Relaxed crystal structures

Mg2Sc3TiS8 (R-3m), relaxed in HSE06:
{"group": "R-3m", "cell": {"a": 7.511, "c": 18.226}, "sites": [["Mg", "6c", 0, 0, 0.3751], ["Sc", "9d", 0.5, 0, 0.5], ["Ti", "3a", 0, 0, 0], ["S", "6c", 0, 0, 0.2418], ["S", "18h", 0.1544, 0.8456, 0.0835]]}

CsTiS2 (I-4m2), relaxed in HSE06:
{"group": "I-4m2", "cell": {"a": 3.972, "c": 14.463}, "sites": [["Cs", "2a", 0, 0, 0], ["Ti", "2c", 0, 0.5, 0.25], ["S", "4e", 0, 0, 0.3404]]}

BaLaTiS4 (P4/nmm), relaxed in HSE06:
{"group": "P4/nmm", "origin": 2, "cell": {"a": 4.831, "c": 15.372}, "sites": [["La", "2c", 0.25, 0.25, 0.097], ["Ba", "2c", 0.25, 0.25, 0.376], ["Ti", "2c", 0.25, 0.25, 0.7323], ["S", "2c", 0.25, 0.25, 0.584], ["S", "4f", 0.75, 0.25, 0.2324], ["S", "2a", 0.75, 0.25, 0]]}

RbThTiS4 (P4/nmm), relaxed in HSE06:
{"group": "P4/nmm", "origin": 2, "cell": {"a": 4.743, "c": 16.25}, "sites": [["Th", "2c", 0.25, 0.25, 0.102], ["Rb", "2c", 0.25, 0.25, 0.396], ["Ti", "2c", 0.25, 0.25, 0.744], ["S", "2c", 0.25, 0.25, 0.6086], ["S", "4f", 0.75, 0.25, 0.205], ["S", "2a", 0.75, 0.25, 0]]}

Ba2SrTi2S6 (I4/mmm), relaxed in HSE06:
{"group": "I4/mmm", "cell": {"a": 4.831, "c": 24.179}, "sites": [["Sr", "2b", 0, 0, 0.5], ["Ba", "4e", 0, 0, 0.3298], ["Ti", "4e", 0, 0, 0.1032], ["S", "4e", 0, 0, 0.1971], ["S", "8g", 0, 0.5, 0.0799]]}

Ba3Ti2S6 (I4/mmm), relaxed in HSE06:
{"group": "I4/mmm", "cell": {"a": 4.863, "c": 24.752}, "sites": [["Ba", "2b", 0, 0, 0.5], ["Ba", "4e", 0, 0, 0.3284], ["Ti", "4e", 0, 0, 0.1071], ["S", "4e", 0, 0, 0.1985], ["S", "8g", 0, 0.5, 0.0846]]}

BaAcTiS4 (P4/nmm), relaxed in HSE06:
{"group": "P4/nmm", "origin": 2, "cell": {"a": 4.895, "c": 15.608}, "sites": [["Ac", "2c", 0.25, 0.25, 0.1008], ["Ba", "2c", 0.25, 0.25, 0.3767], ["Ti", "2c", 0.25, 0.25, 0.7267], ["S", "2c", 0.25, 0.25, 0.5816], ["S", "4f", 0.75, 0.25, 0.2392], ["S", "2a", 0.75, 0.25, 0]]}
